Relaxed surfaces of Tl2RaGeTe4 (P-421c)

Miller indices refer to the conventional cell with roughly a = 8.2 Å, c = 8.7 Å. A slab's termination, or an adsorbate's site, needn't be the most stable one. Unless it was free, the lattice is the bulk crystal's, which may come from another functional.

A (100) slab (4 Ge, 4 Ra, 16 Te and 8 Tl atoms), relaxed in r2SCAN:
32
Lattice="8.1859 0 0 0 8.7909 0 0 0 31.6487" pbc="T T F"
Te 0.988 6.174 8.064
Te 6.639 2.852 8.521
Tl 4.064 5.345 9.267
Tl 4.202 1.038 9.652
Ge 0.011 4.531 9.75
Ra 0.135 0.092 10.148
Te 2.01 3.179 10.923
Te 6.761 5.841 11.532
Te 2.812 7.285 12.099
Te 5.682 1.474 12.435
Tl 0.012 3.54 13.7
Ra 4.094 4.412 13.812
Tl 8.137 7.898 13.835
Ge 4.026 8.782 13.84
Te 2.346 1.493 15.151
Te 5.366 7.348 15.588
Te 1.273 5.838 16.061
Te 6.439 2.903 16.498
Ge 8.119 4.404 17.809
Tl 4.044 5.288 17.814
Ra 0.001 8.775 17.837
Tl 4.105 0.855 17.948
Te 1.589 2.921 19.214
Te 6.905 5.901 19.549
Te 2.668 7.345 20.116
Te 6.103 1.216 20.726
Ra 4.228 4.303 21.501
Ge 4.104 8.656 21.898
Tl 0.109 3.357 21.997
Tl 8.157 7.842 22.382
Te 2.546 1.544 23.128
Te 5.081 7.013 23.585

A (210) slab (6 Ge, 6 Ra, 24 Te and 12 Tl atoms), relaxed in r2SCAN with the first 19 atoms held:
48
Lattice="8.7909 0 0 0 18.3043 0 0 0 29.1279" pbc="T T F"
Te 1.492 3.954 12.112
Te 5.887 5.389 12.591
Te 7.299 13.203 13.26
Ra 0 7.322 13.553
Ge 4.395 7.322 13.553
Tl 3.614 16.474 13.553
Tl 8.009 16.474 13.553
Te 7.299 1.441 13.846
Te 5.887 9.254 14.516
Te 1.492 10.69 14.994
Te 2.904 0.962 15.282
Tl 0.782 3.661 15.384
Tl 5.177 3.661 15.384
Ge 0 12.813 15.384
Ra 4.395 12.813 15.384
Te 2.904 6.359 15.486
Te 1.492 14.936 15.773
Te 5.887 16.372 16.252
Te 7.299 5.881 16.921
Te 2.911 15.143 8.048
Tl 8.036 18.019 8.547
Tl 3.696 18.069 8.575
Te 6.378 12.877 8.824
Te 7.179 2.442 9.679
Ge 4.66 14.454 9.821
Ra 0.202 14.676 10.368
Te 5.812 16.677 10.721
Te 1.392 18.141 11.12
Tl 5.463 10.782 11.377
Te 2.918 8.228 11.623
Ge 8.708 1.984 11.706
Tl 1.138 10.905 11.791
Ra 4.384 1.951 11.868
Te 3.309 13.379 11.866
Ra 0.04 18.215 17.102
Tl 3.434 8.956 17.204
Ge 4.366 18.239 17.197
Tl 8.11 9.299 17.329
Te 7.311 12.466 17.445
Te 5.884 1.815 18.261
Te 1.311 3.093 18.798
Ra 4.329 5.134 18.81
Ge 8.747 5.385 19.047
Te 2.886 17.32 19.099
Te 1.576 7.344 19.51
Tl 3.7 1.514 20.718
Tl 7.921 2.054 21.01
Te 7.136 5.067 21.048

A (211) slab (8 Ge, 8 Ra, 32 Te and 16 Tl atoms), relaxed in r2SCAN with the first 29 atoms held:
64
Lattice="12.012 0 0 -0.855 14.5109 0 0 0 28.3637" pbc="T T F"
Ge 3.217 2.145 11.654
Ge 2.789 9.4 11.654
Te 2.705 6.786 11.868
Tl 9.795 1.705 11.955
Te 9.016 5.104 12.5
Te 5.056 10.335 12.588
Te 8.879 12.858 12.677
Te 0.95 2.674 12.865
Tl 11.44 7.367 13.044
Te 0.813 10.428 13.041
Te 5.193 3.063 13.116
Ra 6.006 6.927 13.344
Ra 5.579 14.182 13.344
Tl 0.145 13.742 13.645
Tl 2.645 4.893 14.733
Te 9.002 9.112 14.719
Ge 9.223 4.454 15.034
Ge 8.795 11.709 15.034
Te 9.139 1.84 15.248
Tl 3.361 11.269 15.334
Te 3.437 0.158 15.88
Te 11.49 5.389 15.967
Te 3.301 7.912 16.056
Te 6.528 12.238 16.244
Tl 5.861 2.42 16.423
Te 7.247 5.482 16.421
Te 10.772 12.627 16.496
Ra 0.427 1.98 16.724
Ra 0 9.236 16.724
Te 9.121 4.61 7.903
Tl 4.248 0.323 8.191
Te 8.493 11.734 8.288
Tl 3.503 6.753 8.698
Ge 8.511 14.14 8.885
Te 11.553 0.831 8.966
Ge 8.858 6.816 8.986
Te 2.482 9.962 9.139
Te 3.223 3.212 9.273
Te 10.961 8.103 9.495
Te 6.567 7.681 9.622
Tl 5.239 11.798 9.613
Te 7.233 0.708 9.736
Tl 6.569 4.061 10.131
Ra -0.042 4.608 10.115
Ra -0.364 11.961 10.104
Te 2.624 14.064 11.215
Tl 8.427 9.834 11.463
Tl 6.866 8.625 17.13
Te 3.317 4.092 18.085
Tl 9.138 0.052 18.377
Ge 3.256 6.712 18.408
Ge 2.719 13.992 18.445
Te 2.519 11.384 18.662
Tl 10.054 6.222 18.862
Te 9.145 9.616 19.124
Te 5.902 0.271 19.421
Te 10.086 2.927 19.5
Te 1.059 7.336 19.611
Ra 5.979 11.094 19.583
Te 1.617 0.551 19.712
Ra 6.678 3.984 19.651
Te 5.313 7.353 19.872
Tl -0.613 11.932 19.912
Tl 0.994 3.897 20.606
